Relaxed structures from a DFT study of one Pb atom on free-standing pristine monolayer 1H-TaS2

They can include metastable forms and reference structures, such as a clean host or a free molecule. Learned potentials proposed many of the starting structures, and made any amorphous part.

A slab (PbS32Ta16), relaxed in rev-vdW-DF2:
49
Lattice="13.3021 0 0 -6.6511 11.52 0 0 0 17" pbc="T T F"
S 4.981 0.962 6.047
S 8.318 0.956 6.03
S 3.328 3.845 6.007
S 9.971 3.844 6.002
S 6.642 3.855 6.05
S -1.658 6.716 6.029
S 1.654 6.722 6.042
S 4.992 6.717 6.038
S -3.331 9.606 6.044
S 0.003 9.599 6.006
S 3.319 9.607 6.039
S 6.648 9.596 6.007
S 1.667 0.957 6.075
S 11.625 0.958 6.084
S -0.006 3.854 6.081
S 8.297 6.719 6.052
Ta 0.006 1.919 7.592
Ta 6.674 1.928 7.593
Ta 3.346 1.973 7.594
Ta 9.939 1.978 7.593
Ta -1.73 4.801 7.592
Ta 1.725 4.795 7.594
Ta 4.958 4.797 7.604
Ta 8.347 4.778 7.604
Ta -3.319 7.66 7.592
Ta -0.011 7.705 7.593
Ta 3.341 7.675 7.593
Ta 6.637 7.708 7.604
Ta -5.022 10.514 7.593
Ta -1.631 10.539 7.592
Ta 5.021 10.505 7.593
Ta 1.638 10.556 7.593
S 4.989 0.962 9.144
S 1.657 6.726 9.149
S -3.328 9.598 9.146
S 1.715 0.929 9.162
S 11.586 0.933 9.155
S 8.313 0.958 9.162
S 3.335 3.849 9.2
S 9.965 3.847 9.204
S -0.003 3.901 9.158
S 6.644 3.853 9.155
S -1.662 6.72 9.161
S 4.99 6.718 9.166
S 8.3 6.719 9.152
S 0.001 9.599 9.183
S 3.317 9.602 9.152
S 6.648 9.587 9.2
Pb -0.008 1.922 10.998

A slab (PbS32Ta16), relaxed in rev-vdW-DF2:
49
Lattice="13.3021 0 0 -6.6511 11.52 0 0 0 17" pbc="T T F"
S 1.674 0.974 6.05
S 5.006 0.958 6.009
S 8.292 0.962 6.024
S 11.618 0.971 6.037
S 6.651 3.838 5.989
S -0.003 3.864 5.983
S 3.328 3.854 6.026
S 9.962 3.855 6.025
S -1.673 6.72 6.026
S 1.661 6.719 6.017
S 4.975 6.708 6.025
S 8.323 6.703 6.01
S -3.302 9.584 5.977
S -0.006 9.605 6.028
S 3.301 9.588 5.983
S 6.643 9.58 6.051
Ta -0.011 1.975 7.532
Ta -4.924 10.522 7.53
Ta 4.932 10.539 7.531
Ta 3.393 1.934 7.574
Ta 9.937 1.94 7.576
Ta 6.638 1.963 7.587
Ta -1.652 4.781 7.577
Ta 1.652 4.788 7.576
Ta 5.036 4.772 7.587
Ta 8.267 4.788 7.587
Ta 6.67 7.61 7.575
Ta -3.347 7.696 7.577
Ta 0.006 7.673 7.578
Ta 3.329 7.691 7.576
Ta -1.69 10.568 7.577
Ta 1.684 10.559 7.577
S 1.655 0.955 9.105
S 8.296 0.961 9.142
S 11.641 0.957 9.122
S 3.326 3.851 9.139
S 9.965 3.852 9.141
S -1.675 6.718 9.133
S 1.666 6.717 9.141
S 4.977 6.711 9.14
S -0.006 9.608 9.131
S 6.649 9.606 9.103
S 5.003 0.957 9.156
S -0.002 3.835 9.154
S 6.651 3.838 9.189
S 8.323 6.706 9.156
S -3.328 9.599 9.159
S 3.328 9.601 9.154
Pb -6.638 11.508 11.023

A slab (PbS32Ta16), relaxed in rev-vdW-DF2:
49
Lattice="13.3021 0 0 -6.6511 11.52 0 0 0 17" pbc="T T F"
S 8.273 0.942 6.045
S 11.61 0.937 6.028
S -0.04 3.824 6.002
S 6.618 3.825 6.007
S 9.934 3.836 6.049
S 1.633 6.697 6.028
S 4.946 6.702 6.04
S 8.283 6.698 6.038
S -3.363 9.576 6.007
S -0.039 9.586 6.044
S 3.294 9.579 6.006
S 6.611 9.586 6.039
S 1.615 0.939 6.082
S 4.958 0.938 6.074
S 3.286 3.833 6.082
S -1.714 6.7 6.051
Ta 3.296 1.898 7.591
Ta 9.966 1.908 7.591
Ta -0.07 1.958 7.592
Ta 6.639 1.952 7.592
Ta -1.664 4.76 7.603
Ta 1.562 4.783 7.592
Ta 5.016 4.779 7.593
Ta 8.25 4.778 7.604
Ta -0.028 7.639 7.591
Ta -3.373 7.688 7.604
Ta 3.282 7.683 7.592
Ta 6.63 7.653 7.593
Ta -4.99 10.487 7.593
Ta -1.73 10.495 7.592
Ta 1.661 10.521 7.591
Ta 4.931 10.537 7.592
S 8.281 0.943 9.144
S -0.036 9.579 9.145
S 1.575 0.913 9.156
S 5.006 0.91 9.162
S 11.605 0.939 9.161
S -0.046 3.827 9.203
S 6.627 3.829 9.198
S 9.935 3.833 9.153
S 3.288 3.88 9.156
S -1.71 6.7 9.152
S 1.629 6.702 9.161
S 4.949 6.707 9.151
S 8.281 6.699 9.166
S -3.362 9.568 9.199
S 3.293 9.58 9.181
S 6.609 9.581 9.151
Pb 3.285 1.903 10.998
